Relaxed crystal structures

Ca8Mo15O29(TeO3) (P1), relaxed in r2SCAN+U:
{"group": "P1", "cell": {"a": 9.228, "b": 11.103, "c": 11.004, "alpha": 72.97, "beta": 66.46, "gamma": 115.79}, "sites": [["Ca", "1a", 0.25, 0.5625, 0.3125], ["Ca", "1a", 0.7685, 0.8311, 0.5595], ["Ca", "1a", 0.7895, 0.4494, 0.6633], ["Ca", "1a", 0.2543, 0.6932, 0.9433], ["Ca", "1a", 0.2453, 0.079, 0.8342], ["Ca", "1a", 0.7682, 0.3297, 0.0586], ["Ca", "1a", 0.7777, 0.9649, 0.1903], ["Ca", "1a", 0.2547, 0.2003, 0.4414], ["Te", "1a", -0.001, 0.2573, 0.2562], ["Mo", "1a", 0.5131, 0.5286, 0.4874], ["Mo", "1a", 0.5003, 1.015, 0.5128], ["Mo", "1a", 0.0145, 0.2643, 0.7512], ["Mo", "1a", 0.7416, 0.1396, 0.6469], ["Mo", "1a", 0.2853, 0.3898, 0.8548], ["Mo", "1a", 0.7665, 0.8888, 0.8767], ["Mo", "1a", 0.2592, 0.6395, 0.6248], ["Mo", "1a", 0.0143, 0.7666, 0.7484], ["Mo", "1a", 0.5165, -0.0028, 1.0127], ["Mo", "1a", 0.5248, 0.5124, -0.0107], ["Mo", "1a", 0.0145, 0.7661, 0.2509], ["Mo", "1a", 0.763, 0.6428, 0.1238], ["Mo", "1a", 0.2659, 0.889, 0.3737], ["Mo", "1a", 0.7464, 0.3962, 0.3961], ["Mo", "1a", 0.2815, 0.1399, 0.1058], ["O", "1a", 0.5477, 0.6478, 0.0948], ["O", "1a", 0.0591, 0.4044, 0.8526], ["O", "1a", 0.5002, 0.375, 0.883], ["O", "1a", 0.9659, 0.124, 0.6515], ["O", "1a", 0.0506, 0.6693, 0.6078], ["O", "1a", 0.545, 0.8997, 0.869], ["O", "1a", 0.9156, 0.3864, 0.473], ["O", "1a", 0.477, 0.6239, 0.6352], ["O", "1a", 0.7607, 0.7512, 0.7734], ["O", "1a", 0.2497, 0.4995, 0.5242], ["O", "1a", 0.7806, 0.029, 0.9785], ["O", "1a", 0.2647, 0.7794, 0.7264], ["O", "1a", 0.7466, 0.2255, 0.796], ["O", "1a", 0.264, 0.4803, 0.0048], ["O", "1a", 0.7509, 0.0406, 0.5037], ["O", "1a", 0.282, 0.3014, 0.7078], ["O", "1a", 0.5267, 0.1526, 0.6164], ["O", "1a", 0.0623, 0.9182, 0.34], ["O", "1a", 0.4783, 0.8799, 0.4049], ["O", "1a", 0.9689, 0.6198, 0.1579], ["O", "1a", 0.1216, 0.1391, 0.0309], ["O", "1a", 0.5444, 0.419, 0.3544], ["O", "1a", 0.9811, 0.8644, 0.8882], ["O", "1a", 0.4776, 0.1119, 0.1376], ["O", "1a", 0.7648, 0.2631, 0.285], ["O", "1a", 0.2817, 0.9906, 0.0249], ["O", "1a", 0.7529, 0.5475, 0.4789], ["O", "1a", 0.2981, 0.2661, 0.2021], ["O", "1a", 0.7718, 0.7537, 0.2547], ["O", "1a", 0.2568, 0.9916, 0.513], ["O", "1a", 0.7745, 0.542, 0.9821], ["O", "1a", 0.2553, 0.775, 0.2468]]}

Ca8BiMo15O32 (C2/m), relaxed in r2SCAN+U:
{"group": "C2/m", "cell": {"a": 13.745, "b": 13.679, "c": 10.362, "beta": 131.13}, "sites": [["Ca", "4i", 0.0654, 0, 0.384], ["Ca", "4i", 0.4287, 0, 0.615], ["Ca", "8j", 0.0582, 0.252, 0.868], ["Bi", "2a", 0, 0, 0], ["Mo", "2b", 0, 0.5, 0], ["Mo", "4f", 0.25, 0.25, 0.5], ["Mo", "4h", 0, 0.2476, 0.5], ["Mo", "4i", 0.2562, 0, 0.0025], ["Mo", "8j", 0.2393, 0.3734, 0.7414], ["Mo", "8j", 0.2494, 0.3749, 0.2494], ["O", "4i", 0.1434, 0, 0.7277], ["O", "4i", 0.1833, 0, 0.2963], ["O", "4i", 0.3358, 0, 0.7302], ["O", "4i", 0.3639, 0, 0.2746], ["O", "8j", 0.1097, 0.343, 0.4711], ["O", "8j", 0.1125, 0.4029, 0.9799], ["O", "8j", 0.1156, 0.1536, 0.4795], ["O", "8j", 0.1307, 0.1024, 0.9869], ["O", "8j", 0.1465, 0.2472, 0.2305], ["O", "8j", 0.162, 0.2475, 0.7685]]}

Ca8Mo15O28(AsO4) (C2), relaxed in r2SCAN+U:
{"group": "C2", "cell": {"a": 12.801, "b": 12.777, "c": 11.308, "beta": 124.16}, "sites": [["Ca", "4c", 0.1873, 0, 0.1256], ["Ca", "4c", 0.1876, 0.498, 0.1244], ["Ca", "4c", 0.1888, 0.7514, 0.6289], ["Ca", "4c", 0.191, 0.2491, 0.6211], ["Mo", "2a", 0, 0.2468, 0], ["Mo", "2a", 0, 0.747, 0], ["Mo", "2b", 0, 0.9934, 0.5], ["Mo", "4c", 0.0002, 0.1245, 0.7491], ["Mo", "4c", 0.0018, 0.8742, 0.7512], ["Mo", "4c", 0.0036, 0.3741, 0.7502], ["Mo", "4c", 0.0045, 0.6247, 0.2501], ["Mo", "4c", 0.2469, 0.0048, 0.5004], ["Mo", "4c", 0.2493, 0.7508, 0.002], ["As", "2b", 0, 0.4968, 0.5], ["O", "4c", 0.1, 0.2509, 0.2295], ["O", "4c", 0.1014, 0.4984, 0.7285], ["O", "4c", 0.1011, 0.7518, 0.2266], ["O", "4c", 0.1025, 0.9996, 0.7295], ["O", "4c", 0.1038, 0.3998, 0.4872], ["O", "4c", 0.1088, 0.1089, 0.4801], ["O", "4c", 0.1111, 0.3605, 0.976], ["O", "4c", 0.1131, 0.8616, 0.9811], ["O", "4c", 0.1167, 0.1377, 0.9781], ["O", "4c", 0.1166, 0.8843, 0.4768], ["O", "4c", 0.1185, 0.6365, 0.9819], ["O", "4c", 0.1211, 0.7467, 0.7732], ["O", "4c", 0.1212, 0.9997, 0.2709], ["O", "4c", 0.1227, 0.4946, 0.2708], ["O", "4c", 0.124, 0.248, 0.7674], ["O", "4c", 0.139, 0.6302, 0.4709]]}

Ca8TaMo15O32 (C2), relaxed in r2SCAN+U:
{"group": "C2", "cell": {"a": 13.659, "b": 13.783, "c": 10.074, "beta": 131.76}, "sites": [["Ca", "4c", 0.1814, 0, 0.6135], ["Ca", "4c", 0.1864, 0.2516, 0.1189], ["Ca", "4c", 0.1867, 0.5015, 0.6279], ["Ca", "4c", 0.1881, 0.7513, 0.1231], ["Ta", "2a", 0, 0.5155, 0], ["Mo", "2a", 0, 0.9998, 0], ["Mo", "2b", 0, 0.2511, 0.5], ["Mo", "2b", 0, 0.7466, 0.5], ["Mo", "4c", 0.0002, 0.1236, 0.7513], ["Mo", "4c", 0.0003, 0.6228, 0.2364], ["Mo", "4c", 0.0002, 0.8734, 0.7491], ["Mo", "4c", 0.0037, 0.372, 0.2532], ["Mo", "4c", 0.2487, 0.7494, 0.498], ["Mo", "4c", 0.2489, 0.9979, 0.9963], ["O", "4c", 0.0793, 0.4984, 0.7276], ["O", "4c", 0.0786, 0.9992, 0.7179], ["O", "4c", 0.0808, 0.7535, 0.2195], ["O", "4c", 0.0824, 0.2469, 0.2223], ["O", "4c", 0.1082, 0.249, 0.7808], ["O", "4c", 0.1086, 0.494, 0.2683], ["O", "4c", 0.1088, 0.7477, 0.7822], ["O", "4c", 0.1098, 0.9988, 0.2812], ["O", "4c", 0.1259, 0.409, 0.0225], ["O", "4c", 0.1355, 0.6534, 0.5177], ["O", "4c", 0.1372, 0.1564, 0.5262], ["O", "4c", 0.1388, 0.8422, 0.5298], ["O", "4c", 0.1389, 0.906, 0.0284], ["O", "4c", 0.1412, 0.3449, 0.5329], ["O", "4c", 0.142, 0.0929, 0.0309], ["O", "4c", 0.1513, 0.5918, 0.0494]]}

CaMo2O4 (I41/amd), relaxed in r2SCAN+U:
{"group": "I4_1/amd", "origin": 2, "cell": {"a": 6.85, "c": 7.608}, "sites": [["Ca", "4a", 0, 0.75, 0.125], ["Mo", "8d", 0, 0, 0.5], ["O", "16h", 0, 0.0605, 0.2236]]}

CaMo2O4 (I-4m2), relaxed in HSE06:
{"group": "I-4m2", "cell": {"a": 6.775, "c": 7.346}, "sites": [["Ca", "2a", 0, 0, 0], ["Ca", "2c", 0, 0.5, 0.25], ["Mo", "8i", 0.2422, 0, 0.3865], ["O", "8i", 0.1862, 0, 0.6703], ["O", "8i", 0.314, 0, 0.105]]}

Ca8WMo15O32 (C2), relaxed in r2SCAN+U:
{"group": "C2", "cell": {"a": 12.786, "b": 12.775, "c": 11.317, "beta": 124.27}, "sites": [["Ca", "4c", 0.0623, 0, 0.3742], ["Ca", "4c", 0.0619, 0.2497, 0.8749], ["Ca", "4c", 0.0623, 0.7506, 0.8754], ["Ca", "4c", 0.0627, 0.5, 0.3751], ["W", "2a", 0, 0.0031, 0], ["Mo", "2a", 0, 0.5018, 0], ["Mo", "2b", 0, 0.2513, 0.5], ["Mo", "2b", 0, 0.7523, 0.5], ["Mo", "4c", 0.2471, 0.3747, 0.7493], ["Mo", "4c", 0.2481, 0.6249, 0.25], ["Mo", "4c", 0.2481, 0.8751, 0.75], ["Mo", "4c", 0.249, 0.1252, 0.2505], ["Mo", "4c", 0.2495, 0.4982, 0.9996], ["Mo", "4c", 0.2499, 0.7481, 0.5], ["O", "4c", 0.1272, 0.2475, 0.7293], ["O", "4c", 0.1272, 0.7485, 0.7293], ["O", "4c", 0.1277, 0.4981, 0.2292], ["O", "4c", 0.129, 0.9979, 0.2296], ["O", "4c", 0.1333, 0.3878, 0.0206], ["O", "4c", 0.1329, 0.6383, 0.5203], ["O", "4c", 0.1336, 0.1377, 0.5206], ["O", "4c", 0.1336, 0.8888, 0.0217], ["O", "4c", 0.1368, 0.3616, 0.5202], ["O", "4c", 0.137, 0.6121, 0.0206], ["O", "4c", 0.1374, 0.8623, 0.5206], ["O", "4c", 0.139, 0.1124, 0.0217], ["O", "4c", 0.1484, 0.002, 0.771], ["O", "4c", 0.1477, 0.5019, 0.7702], ["O", "4c", 0.1484, 0.752, 0.2706], ["O", "4c", 0.1487, 0.2519, 0.2708]]}

Ca8NbMo15O32 (C2/m), relaxed in r2SCAN+U:
{"group": "C2/m", "cell": {"a": 12.874, "b": 12.991, "c": 11.126, "beta": 124.71}, "sites": [["Ca", "4i", 0.1863, 0, 0.6282], ["Ca", "4i", 0.3145, 0, 0.3809], ["Ca", "8j", 0.1898, 0.2518, 0.1248], ["Nb", "2a", 0, 0, 0], ["Mo", "2b", 0, 0.5, 0], ["Mo", "4f", 0.25, 0.25, 0.5], ["Mo", "4h", 0, 0.2509, 0.5], ["Mo", "4i", 0.2492, 0, 0.0057], ["Mo", "8j", 0.0022, 0.3743, 0.7525], ["Mo", "8j", 0.004, 0.1265, 0.2482], ["O", "4i", 0.1046, 0, 0.2346], ["O", "4i", 0.1136, 0, 0.7711], ["O", "4i", 0.3857, 0, 0.24], ["O", "4i", 0.3993, 0, 0.7644], ["O", "8j", 0.1005, 0.2474, 0.7339], ["O", "8j", 0.1158, 0.14, 0.4831], ["O", "8j", 0.1165, 0.1111, 0.9857], ["O", "8j", 0.1167, 0.3594, 0.4813], ["O", "8j", 0.1201, 0.2536, 0.2662], ["O", "8j", 0.1202, 0.3925, 0.987]]}

Ca8CrMo15O32 (C2/m), relaxed in r2SCAN+U:
{"group": "C2/m", "cell": {"a": 12.976, "b": 13.028, "c": 11.022, "beta": 125.72}, "sites": [["Ca", "4i", 0.189, 0, 0.6313], ["Ca", "4i", 0.3124, 0, 0.3788], ["Ca", "8j", 0.1871, 0.2486, 0.123], ["Cr", "2a", 0, 0, 0], ["Mo", "2b", 0, 0.5, 0], ["Mo", "4f", 0.25, 0.25, 0.5], ["Mo", "4h", 0, 0.2482, 0.5], ["Mo", "4i", 0.2472, 0, 0.0049], ["Mo", "8j", 0.0026, 0.3741, 0.7516], ["Mo", "8j", 0.0037, 0.1232, 0.2478], ["O", "4i", 0.1015, 0, 0.2249], ["O", "4i", 0.1125, 0, 0.7672], ["O", "4i", 0.388, 0, 0.2436], ["O", "4i", 0.4003, 0, 0.7605], ["O", "8j", 0.1014, 0.2461, 0.7398], ["O", "8j", 0.1113, 0.104, 0.9903], ["O", "8j", 0.1141, 0.2519, 0.261], ["O", "8j", 0.1182, 0.3563, 0.4872], ["O", "8j", 0.1195, 0.1403, 0.4876], ["O", "8j", 0.1229, 0.3939, 0.9911]]}

Ca8Mo15O32Se (P1), relaxed in r2SCAN+U:
{"group": "P1", "cell": {"a": 9.415, "b": 10.875, "c": 10.796, "alpha": 75.7, "beta": 65.37, "gamma": 116.9}, "sites": [["Ca", "1a", 0.25, 0.5625, 0.3125], ["Ca", "1a", 0.7766, 0.8415, 0.5607], ["Ca", "1a", 0.7812, 0.45, 0.6693], ["Ca", "1a", 0.2579, 0.6929, 0.9419], ["Ca", "1a", 0.2435, 0.078, 0.8364], ["Ca", "1a", 0.774, 0.327, 0.0556], ["Ca", "1a", 0.7798, 0.9662, 0.191], ["Ca", "1a", 0.2599, 0.1989, 0.4467], ["Se", "1a", 0.0441, 0.2786, 0.2418], ["Mo", "1a", 0.5143, 0.5284, 0.4921], ["Mo", "1a", 0.5141, 1.0204, 0.5066], ["Mo", "1a", 0.0146, 0.2633, 0.7511], ["Mo", "1a", 0.7473, 0.1397, 0.645], ["Mo", "1a", 0.2842, 0.3873, 0.857], ["Mo", "1a", 0.7633, 0.8846, 0.8796], ["Mo", "1a", 0.2691, 0.6425, 0.6239], ["Mo", "1a", 0.0164, 0.7623, 0.7528], ["Mo", "1a", 0.5149, 0.0017, 1.0126], ["Mo", "1a", 0.522, 0.5092, -0.0053], ["Mo", "1a", 0.0145, 0.7624, 0.2516], ["Mo", "1a", 0.7653, 0.6373, 0.1277], ["Mo", "1a", 0.2632, 0.8873, 0.3798], ["Mo", "1a", 0.752, 0.3856, 0.392], ["Mo", "1a", 0.2775, 0.1333, 0.1097], ["O", "1a", 0.555, 0.6506, 0.1046], ["O", "1a", 0.0712, 0.4112, 0.8511], ["O", "1a", 0.4924, 0.3701, 0.8841], ["O", "1a", 0.9622, 0.1151, 0.6495], ["O", "1a", 0.0595, 0.6611, 0.6079], ["O", "1a", 0.5538, 0.9007, 0.8613], ["O", "1a", 0.9105, 0.3898, 0.4669], ["O", "1a", 0.4828, 0.6318, 0.6396], ["O", "1a", 0.7641, 0.7376, 0.7762], ["O", "1a", 0.2554, 0.4944, 0.5211], ["O", "1a", 0.7731, 0.0326, 0.9812], ["O", "1a", 0.2679, 0.7865, 0.7291], ["O", "1a", 0.7538, 0.2336, 0.797], ["O", "1a", 0.2691, 0.4798, 0.015], ["O", "1a", 0.7717, 0.0541, 0.4852], ["O", "1a", 0.2766, 0.2959, 0.7045], ["O", "1a", 0.5383, 0.158, 0.6204], ["O", "1a", 0.0617, 0.9135, 0.3488], ["O", "1a", 0.475, 0.8762, 0.4006], ["O", "1a", 0.9649, 0.6065, 0.1579], ["O", "1a", 0.1106, 0.1411, 0.0327], ["O", "1a", 0.5587, 0.4129, 0.3605], ["O", "1a", 0.9676, 0.861, 0.9001], ["O", "1a", 0.4743, 0.1118, 0.1524], ["O", "1a", 0.7431, 0.2606, 0.2877], ["O", "1a", 0.2768, 0.9797, 0.0219], ["O", "1a", 0.7488, 0.5394, 0.4777], ["O", "1a", 0.2453, 0.2674, 0.2273], ["O", "1a", 0.7751, 0.7526, 0.2621], ["O", "1a", 0.2627, 0.9921, 0.526], ["O", "1a", 0.7655, 0.5324, 0.982], ["O", "1a", 0.2555, 0.775, 0.2412]]}

Ca8Mo15SbO32 (C2), relaxed in r2SCAN+U:
{"group": "C2", "cell": {"a": 12.912, "b": 12.768, "c": 11.358, "beta": 124.55}, "sites": [["Ca", "4c", 0.0603, 0, 0.3722], ["Ca", "4c", 0.0599, 0.249, 0.8742], ["Ca", "4c", 0.067, 0.5008, 0.3776], ["Ca", "4c", 0.0665, 0.7512, 0.8778], ["Mo", "2a", 0, 0.0035, 0], ["Mo", "2a", 0, 0.5003, 0], ["Mo", "2b", 0, 0.7517, 0.5], ["Mo", "4c", 0.2401, 0.6226, 0.2451], ["Mo", "4c", 0.2409, 0.7499, 0.4961], ["Mo", "4c", 0.2481, 0.497, 0.9982], ["Mo", "4c", 0.2476, 0.6244, 0.7491], ["Mo", "4c", 0.2491, 0.3746, 0.2493], ["Mo", "4c", 0.2492, 0.875, 0.2497], ["Sb", "2b", 0, 0.2399, 0.5], ["O", "4c", 0.1237, 0.4955, 0.2267], ["O", "4c", 0.1247, 0.353, 0.5148], ["O", "4c", 0.128, 0.7517, 0.7296], ["O", "4c", 0.1289, 0.0001, 0.2299], ["O", "4c", 0.1311, 0.6398, 0.5203], ["O", "4c", 0.1323, 0.3868, 0.0191], ["O", "4c", 0.1328, 0.8662, 0.5226], ["O", "4c", 0.1332, 0.8899, 0.0231], ["O", "4c", 0.1347, 0.6096, 0.0151], ["O", "4c", 0.1365, 0.2497, 0.739], ["O", "4c", 0.139, 0.1112, 0.0214], ["O", "4c", 0.1427, 0.752, 0.2656], ["O", "4c", 0.1454, 0.4989, 0.7676], ["O", "4c", 0.1512, 0.2471, 0.2734], ["O", "4c", 0.1526, 0.0019, 0.7722], ["O", "4c", 0.1747, 0.123, 0.5322]]}
